Relaxed surfaces of Au2Te2SbAs (P21/c)

Miller indices refer to the conventional cell with roughly a = 11.9 Å, b = 4.6 Å, c = 12.3 Å, beta = 105.2°. A slab's termination, or an adsorbate's site, needn't be the most stable one. Unless it was free, the lattice is the bulk crystal's, which may come from another functional.

A (110) slab (12 As, 24 Au, 12 Sb and 24 Te atoms), relaxed in r2SCAN:
72
Lattice="12.3261 0 0 3.0622 12.3341 0 0 0 25.7417" pbc="T T F"
Te 9.143 4.418 6.96
Te 10.708 10.525 7.063
Sb 7.105 7.806 7.496
Sb 1.575 2.172 7.649
Au 13.143 9.549 7.583
Au 11.435 3.306 7.689
As 5.704 1.657 7.828
As 3.117 8.517 7.789
Au 9.509 6.869 8.185
Te 4.499 10.693 8.249
Te 2.935 4.517 8.331
Au 7.969 0.641 8.368
Au 7.113 10.173 8.683
Au 5.531 3.962 8.812
Te 12.057 6.138 8.933
As 9.451 9.254 9.015
Te 13.619 12.284 8.988
Sb 8.028 3.161 9.266
Te 5.946 6.521 9.746
Te 4.461 0.35 9.784
As 11.865 2.073 9.846
Au 3.4 7.433 10.047
Sb 13.277 8.448 10.03
Au 1.846 1.06 10.072
Au 11.882 4.966 11.425
Te 9.32 5.938 11.509
Sb 2.006 3.874 11.555
Au 13.448 11.142 11.584
Te 10.845 12.02 11.554
Sb 7.211 9.406 11.968
As 3.43 10.138 11.978
As 5.803 3.28 12.204
Te 3.207 6.267 12.494
Te 1.631 0.039 12.617
Au 8.08 2.266 12.612
Au 9.628 8.47 12.566
Te 10.695 1.723 13.124
Au 7.308 11.83 13.13
Au 5.761 5.626 13.176
Te 12.182 7.829 13.248
As 9.586 10.816 13.538
As 11.959 3.958 13.764
Sb 8.178 4.69 13.774
Te 4.543 2.076 14.188
Au 1.94 2.954 14.157
Te 6.068 8.158 14.233
Sb 13.382 10.222 14.186
Au 3.507 9.13 14.317
Au 10.481 0.702 15.67
Sb 2.111 5.648 15.712
Au 11.988 6.663 15.694
As 3.523 12.023 15.896
Te 7.865 1.412 15.957
Te 9.442 7.575 15.995
Sb 7.36 10.935 16.476
As 5.937 4.842 16.726
Te 1.769 1.812 16.754
Te 3.331 7.958 16.809
Au 9.857 10.134 16.929
Au 8.275 3.923 17.059
Au 4.357 1.121 17.373
Te 12.454 9.579 17.411
Te 10.889 3.403 17.493
Au 5.88 7.227 17.557
As 6.622 0.105 17.914
As 12.272 5.579 17.953
Au 3.953 10.79 18.052
Sb 13.813 11.924 18.093
Au 2.245 4.547 18.159
Sb 8.283 6.29 18.246
Te 4.68 3.571 18.679
Te 6.246 9.678 18.782

A (010) slab (12 As, 24 Au, 12 Sb and 24 Te atoms), relaxed in r2SCAN:
72
Lattice="11.8227 0 0 -3.1926 11.9054 0 0 0 28.1924" pbc="T T F"
Sb 8.415 0.894 7.337
As 7.824 5.093 7.578
Te 4.142 7.581 7.608
Te 8.77 10.231 7.652
Au 8.225 7.593 7.826
Au 4.908 10.129 7.839
Te 6.18 1.641 8.873
Te 9.984 4.318 8.886
Au 10.203 1.653 9.145
Au 6.092 4.31 9.22
As 6.803 11.052 9.205
Sb 1.858 4.849 9.44
Sb 6.2 6.942 9.465
As 2.401 0.949 9.735
Au 2.358 7.452 9.693
Au -1.312 10.389 9.81
Te -1.453 7.678 10.103
Te 2.605 10.147 10.069
Te 0.277 1.737 11.115
Te 4.097 4.176 11.06
Au 0.235 4.444 11.522
As 0.668 6.948 11.495
Au 4.026 1.501 11.571
Sb 8.19 1.111 11.691
Sb 0.447 10.779 11.785
As 7.953 4.958 12.006
Au 4.571 10.392 11.978
Au 8.421 7.455 12.081
Te 4.371 7.698 12.44
Te 8.478 10.172 12.434
Te 6.037 1.749 13.414
Te 10.049 4.203 13.444
Au 9.979 1.492 13.741
Au 6.224 4.433 13.807
As 6.312 10.909 13.752
Sb 6.627 7.055 14.032
Sb 2.003 4.85 14.16
As 2.318 0.997 14.44
Au 2.406 7.472 14.385
Au -1.349 10.414 14.451
Te -1.419 7.703 14.748
Te 2.593 10.156 14.778
Te 0.152 1.733 15.759
Te 4.259 4.207 15.752
Au 0.209 4.45 16.111
Au 4.059 1.514 16.215
As 0.677 6.948 16.187
Sb 8.183 1.126 16.407
Sb 0.44 10.795 16.502
Au 4.604 10.404 16.621
As 7.962 4.958 16.698
Au 8.395 7.461 16.67
Te 4.533 7.73 17.132
Te 8.353 10.169 17.077
Te 6.025 1.758 18.124
Te 10.083 4.227 18.09
Au 9.942 1.517 18.382
Au 6.272 4.454 18.499
As 6.229 10.957 18.457
Sb 2.43 4.964 18.727
Sb 6.772 7.056 18.752
As 1.827 0.853 18.987
Au 2.538 7.595 18.973
Au -1.573 10.253 19.047
Te -1.354 7.587 19.306
Te 2.45 10.265 19.319
Au 3.722 1.776 20.353
Au 0.405 4.313 20.366
Te -0.14 1.675 20.54
Te 4.488 4.325 20.584
As 0.806 6.812 20.614
Sb 0.215 11.012 20.856
